Relaxed structures from a DFT study of the reaction O-H* + SiH2(NEt2)2 → O-SiH2(NEt2)* + HNEt2 (first ligand exchange) on hydroxylated monoclinic ZrO2(-111), with 4.5 bridging OH per nm²

They can include metastable forms and reference structures, such as a clean host or a free molecule. Learned potentials proposed many of the starting structures, and made any amorphous part.

A slab (C4H23NO78SiZr36), relaxed in r2SCAN+rVV10 with the first 45 atoms held:
143
Lattice="11.9703 0 0 -4.9808 11.1149 0 0 0 27.5" pbc="T T F"
H 0.136 2.003 6.001
H 6.455 5.707 6.001
H 0.808 9.414 6
H 7.439 2.711 6.131
H 1.79 6.416 6.131
H -3.862 10.115 6.135
O -0.314 2.757 6.399
O 6.005 6.461 6.4
O 0.357 10.167 6.4
O 7.946 3.331 6.665
O 2.297 7.037 6.664
O -3.355 10.739 6.665
O 10.665 0.424 7.316
O 5.014 4.129 7.315
O -0.636 7.834 7.316
O 4.149 0.677 7.63
O 8.146 0.699 7.563
Zr 9.684 2.355 7.648
O -1.501 4.382 7.631
O 2.496 4.404 7.561
Zr 4.033 6.059 7.648
O -3.155 8.109 7.562
O 4.819 8.087 7.63
Zr -1.617 9.764 7.647
Zr 3.741 2.632 8.046
Zr -1.91 6.337 8.046
Zr 4.411 10.042 8.046
Zr 6.226 0.108 8.101
Zr 0.575 3.813 8.1
Zr 6.894 7.518 8.101
O 1.751 2.014 8.175
O 8.07 5.719 8.178
O 2.42 9.424 8.178
Zr 0.501 0.4 8.405
Zr 6.821 4.106 8.405
Zr 1.17 7.811 8.405
O 5.89 2.14 8.743
O 0.24 5.845 8.743
O 6.559 9.55 8.743
O -0.659 2.231 9.026
O 5.661 5.936 9.027
O 0.01 9.641 9.027
O 8.57 3.07 9.241
O 2.919 6.775 9.241
O -2.731 10.48 9.241
O 3.796 3.009 9.986
O -1.855 6.716 9.989
O 4.469 10.427 9.985
O 6.683 0.198 10.321
O 1.033 3.9 10.315
O 7.355 7.603 10.318
O 0.243 0.315 10.546
O 6.563 4.021 10.545
O 0.908 7.725 10.548
Zr 5.565 2.031 10.843
Zr -0.09 5.737 10.844
Zr 6.232 9.441 10.842
O 4.249 0.464 11.025
O -1.405 4.169 11.013
O 4.917 7.872 11.01
Zr -0.283 2.34 11.17
Zr 6.036 6.045 11.169
Zr 0.384 9.754 11.191
Zr 8.62 3.556 11.262
Zr 2.968 7.26 11.256
Zr -2.679 10.965 11.267
O 9.744 1.726 11.42
O 4.09 5.432 11.411
O -1.561 9.134 11.424
Zr 8.425 0.162 11.58
Zr 2.772 3.867 11.578
Zr -2.876 7.567 11.585
O 1.779 1.873 11.883
O 8.096 5.577 11.89
O 2.452 9.286 11.868
O 7.304 1.998 12.113
O 1.651 5.698 12.108
O -3.998 9.405 12.108
O 4.543 2.903 12.426
O -1.111 6.586 12.442
O 5.204 10.283 12.434
O -0.226 2.845 13.195
O 6.094 6.53 13.2
O 0.438 10.212 13.225
O 8.986 3.654 13.401
O 3.349 7.358 13.389
O -2.29 11.073 13.415
O 8.105 0.044 13.682
O 2.443 3.754 13.681
O -3.198 7.463 13.69
Zr 1.524 1.777 14.018
Zr 7.843 5.48 14.027
Zr 2.207 9.178 13.999
O 0.255 0.182 14.207
O 0.94 7.57 14.241
Zr 7.771 2.075 14.337
O 6.591 3.875 14.307
Zr 2.111 5.785 14.324
Zr -3.545 9.497 14.319
Zr 4.591 3.257 14.363
Zr -1.049 6.973 14.381
Zr 5.266 10.67 14.371
O 5.815 1.464 14.767
O 9.84 1.515 14.798
Zr -1.35 3.543 14.787
O 4.185 5.217 14.799
Zr 4.966 7.24 14.789
O 0.191 5.195 14.882
O -1.475 8.926 14.868
O 6.515 8.906 14.867
Zr -0.692 10.967 14.858
O 3.309 1.782 15.123
O -2.325 5.473 15.111
O 4.003 9.162 15.111
O 1.188 9.925 15.735
O 0.392 2.552 15.767
O 6.717 6.279 15.772
O 8.673 3.155 16.037
O 2.999 6.844 16.031
O -2.762 10.573 16.025
H 0.906 3.193 16.27
H 7.226 6.937 16.257
H 1.733 0.21 16.381
H 8.226 3.921 16.415
H 2.554 7.607 16.415
H 7.52 0.773 16.794
H 5.46 2.325 16.951
Si 1.563 10.793 17.047
H -1.265 9.008 17.214
N 4.981 0.37 17.469
C 4.957 1.815 17.776
H 3.91 2.138 17.771
H 2.122 9.939 18.128
C -0.87 9.231 18.205
H 0.11 8.762 18.315
H 3.147 0.021 18.396
C -0.819 10.728 18.448
H -1.531 8.779 18.947
H 6.684 1.902 19.084
C 5.638 2.219 19.078
H 5.622 3.306 19.175
H -0.445 10.912 19.462
H 5.146 1.802 19.956

A slab (C4H23NO78SiZr36), relaxed in r2SCAN+rVV10 with the first 45 atoms held:
143
Lattice="11.9703 0 0 -4.9808 11.1149 0 0 0 27.5" pbc="T T F"
H 0.136 2.003 6.001
H 6.455 5.707 6.001
H 0.808 9.414 6
H 7.439 2.71 6.131
H 1.79 6.416 6.131
H -3.862 10.115 6.135
O -0.314 2.757 6.399
O 6.005 6.461 6.4
O 0.357 10.167 6.4
O 7.946 3.331 6.665
O 2.297 7.037 6.664
O -3.355 10.739 6.665
O 10.665 0.424 7.316
O 5.014 4.129 7.315
O -0.636 7.834 7.316
O 4.15 0.677 7.63
O 8.146 0.699 7.563
Zr 9.684 2.355 7.648
O -1.501 4.382 7.631
O 2.496 4.404 7.561
Zr 4.033 6.059 7.648
O -3.154 8.109 7.562
O 4.819 8.087 7.63
Zr -1.617 9.764 7.648
Zr 3.741 2.632 8.046
Zr -1.91 6.337 8.046
Zr 4.411 10.042 8.046
Zr 6.226 0.108 8.101
Zr 0.575 3.813 8.1
Zr 6.894 7.518 8.101
O 1.75 2.014 8.175
O 8.07 5.719 8.178
O 2.42 9.424 8.178
Zr 0.501 0.4 8.405
Zr 6.821 4.106 8.405
Zr 1.17 7.811 8.405
O 5.89 2.14 8.743
O 0.24 5.845 8.743
O 6.559 9.55 8.743
O -0.659 2.231 9.026
O 5.661 5.936 9.027
O 0.01 9.641 9.027
O 8.57 3.07 9.241
O 2.919 6.775 9.241
O -2.731 10.48 9.24
O 3.797 3.01 9.986
O -1.854 6.718 9.988
O 4.469 10.429 9.985
O 6.683 0.199 10.32
O 1.034 3.9 10.316
O 7.355 7.602 10.316
O 0.242 0.315 10.546
O 6.564 4.022 10.545
O 0.908 7.725 10.548
Zr 5.565 2.031 10.843
Zr -0.089 5.739 10.846
Zr 6.231 9.441 10.842
O 4.248 0.464 11.023
O -1.405 4.17 11.011
O 4.916 7.872 11.008
Zr -0.282 2.34 11.169
Zr 6.037 6.045 11.169
Zr 0.383 9.757 11.191
Zr 8.621 3.557 11.263
Zr 2.969 7.261 11.255
Zr -2.68 10.963 11.267
O 9.744 1.728 11.421
O 4.091 5.432 11.413
O -1.56 9.134 11.425
Zr 8.425 0.164 11.58
Zr 2.773 3.866 11.579
Zr -2.876 7.567 11.583
O 1.781 1.872 11.882
O 8.098 5.58 11.89
O 2.45 9.288 11.867
O 7.303 1.998 12.116
O 1.652 5.697 12.108
O -3.999 9.402 12.104
O 4.545 2.899 12.428
O -1.111 6.587 12.444
O 5.2 10.281 12.433
O -0.224 2.847 13.192
O 6.098 6.537 13.198
O 0.435 10.222 13.225
O 8.992 3.657 13.4
O 3.35 7.359 13.387
O -2.291 11.063 13.415
O 8.104 0.047 13.682
O 2.442 3.753 13.681
O -3.191 7.469 13.691
Zr 1.526 1.775 14.012
Zr 7.848 5.484 14.026
Zr 2.208 9.178 13.995
O 0.251 0.183 14.196
O 0.939 7.57 14.234
Zr 7.771 2.077 14.34
O 6.595 3.88 14.288
Zr 2.11 5.785 14.323
Zr -3.549 9.497 14.321
Zr 4.6 3.26 14.363
Zr -1.05 6.979 14.385
Zr 5.263 10.671 14.37
O 5.829 1.481 14.822
O 9.841 1.516 14.801
Zr -1.348 3.543 14.785
O 4.188 5.216 14.798
Zr 4.967 7.242 14.787
O 0.193 5.196 14.886
O -1.473 8.928 14.899
O 6.511 8.908 14.867
Zr -0.694 10.96 14.866
O 3.319 1.776 15.102
O -2.323 5.476 15.112
O 4.001 9.163 15.11
O 1.181 9.923 15.718
O 0.399 2.551 15.764
O 6.717 6.279 15.768
O 8.673 3.157 16.035
O 3.001 6.843 16.029
O -2.79 10.579 16.022
H 0.906 3.202 16.263
H 7.225 6.93 16.264
H 1.686 0.206 16.375
H 8.228 3.92 16.42
H 2.559 7.605 16.419
H 7.49 0.728 16.91
Si 1.533 10.733 17.071
H 5.369 2.263 17.234
H 2.849 2.023 17.367
N 4.93 0.254 17.502
H -0.68 9.418 17.896
C 4.877 1.648 17.994
H 2.053 9.794 18.101
H -1.88 10.625 18.225
C 3.469 2.161 18.251
C -0.818 10.41 18.339
H 3.512 3.227 18.482
H 5.474 1.758 18.91
H 2.996 1.66 19.097
C -0.431 10.387 19.811
H 0.626 10.154 19.95
H 4.347 0.226 20.3
H -1.014 9.623 20.329

A slab (C4H23NO78SiZr36), relaxed in r2SCAN+rVV10 with the first 45 atoms held:
143
Lattice="11.9703 0 0 -4.9808 11.1149 0 0 0 27.5" pbc="T T F"
H 0.136 2.003 6.001
H 6.455 5.707 6.001
H 0.808 9.414 6
H 7.439 2.711 6.131
H 1.79 6.416 6.131
H -3.862 10.115 6.135
O -0.314 2.757 6.399
O 6.005 6.461 6.4
O 0.357 10.167 6.4
O 7.946 3.331 6.665
O 2.297 7.037 6.664
O -3.355 10.739 6.665
O 10.665 0.424 7.316
O 5.014 4.129 7.315
O -0.636 7.834 7.316
O 4.149 0.677 7.63
O 8.146 0.699 7.563
Zr 9.684 2.355 7.648
O -1.501 4.382 7.631
O 2.496 4.404 7.561
Zr 4.033 6.059 7.648
O -3.155 8.109 7.562
O 4.819 8.087 7.63
Zr -1.617 9.764 7.647
Zr 3.741 2.632 8.046
Zr -1.91 6.337 8.046
Zr 4.411 10.042 8.046
Zr 6.226 0.108 8.101
Zr 0.575 3.813 8.1
Zr 6.894 7.518 8.101
O 1.751 2.014 8.175
O 8.07 5.719 8.178
O 2.42 9.424 8.178
Zr 0.501 0.4 8.405
Zr 6.821 4.106 8.405
Zr 1.17 7.811 8.405
O 5.89 2.14 8.743
O 0.24 5.845 8.743
O 6.559 9.55 8.743
O -0.659 2.231 9.026
O 5.661 5.936 9.027
O 0.01 9.641 9.027
O 8.57 3.07 9.241
O 2.919 6.775 9.241
O -2.731 10.48 9.241
O 3.805 3.025 10
O -1.855 6.702 9.983
O 4.481 10.44 9.977
O 6.677 0.216 10.31
O 1.045 3.898 10.335
O 7.349 7.591 10.305
O 6.571 4.024 10.538
O 0.899 7.718 10.546
O 0.246 0.323 10.556
Zr -0.071 5.734 10.842
Zr 6.23 9.437 10.845
Zr 5.531 2.051 10.856
O 4.236 0.472 10.992
O -1.391 4.16 11.026
O 4.91 7.883 11.001
Zr -0.259 2.337 11.208
Zr 8.647 3.573 11.244
Zr 6.028 6.041 11.166
Zr 0.387 9.755 11.161
Zr 2.958 7.29 11.276
Zr -2.68 10.962 11.265
O 4.089 5.444 11.421
O -1.555 9.122 11.429
Zr 8.418 0.129 11.537
O 9.74 1.737 11.473
Zr 2.802 3.866 11.618
Zr -2.884 7.56 11.564
O 1.84 1.871 11.877
O 8.09 5.563 11.895
O 2.418 9.312 11.86
O 7.31 2.016 12.101
O 1.661 5.695 12.115
O -4.023 9.382 12.085
O -1.148 6.552 12.42
O 5.191 10.291 12.44
O 4.622 2.93 12.504
O -0.153 2.783 13.216
O 6.081 6.536 13.188
O 0.419 10.355 13.167
O 3.346 7.389 13.382
O -2.371 10.993 13.384
O 9.001 3.685 13.482
O 8.095 0.082 13.634
O 2.489 3.767 13.729
O -3.231 7.463 13.659
Zr 1.595 1.728 14.018
Zr 7.828 5.516 14.039
Zr 7.839 2.084 14.143
O 0.892 7.589 14.123
Zr 2.097 9.274 14.129
O 0.209 0.189 14.215
Zr 2.111 5.847 14.302
Zr -1.079 6.953 14.348
Zr -3.616 9.494 14.291
O 6.626 3.861 14.403
Zr 5.217 10.741 14.374
Zr 4.574 3.375 14.498
O 0.189 5.249 14.808
O 4.171 5.304 14.825
Zr 4.942 7.341 14.751
O 6.44 8.947 14.825
Zr -1.199 3.632 14.889
O -1.553 8.875 14.854
Zr -0.692 10.733 14.852
O 9.648 1.621 14.968
O 3.488 1.665 14.986
O -2.364 5.5 15.139
O 3.984 9.252 15.102
O 6.092 1.546 15.269
O 0.994 9.932 15.636
O 0.571 2.528 15.677
O 6.706 6.387 15.733
O 2.949 6.968 15.996
O -2.796 10.538 16.019
H 7.222 7.005 16.259
H 1.698 0.154 16.413
H 2.504 7.714 16.417
H 0.502 2.588 16.633
H 2.273 4.264 16.675
Si 5.7 1.586 16.855
O -1.487 3.548 16.892
N 4.828 3.094 17.101
H 6.606 4.191 17.092
H 4.727 0.505 17.177
H -1.896 4.346 17.239
H 5.185 5.148 17.348
H 3.04 2.062 17.38
C 5.656 4.207 17.632
H 6.912 1.487 17.699
C 2.617 4.136 17.703
C 3.533 2.933 17.815
H 3.09 5.066 18.013
H 1.729 3.981 18.32
H 3.717 2.705 18.871
C 5.908 4.17 19.132
H 6.351 3.221 19.444
H 6.606 4.965 19.397
H 4.996 4.329 19.708
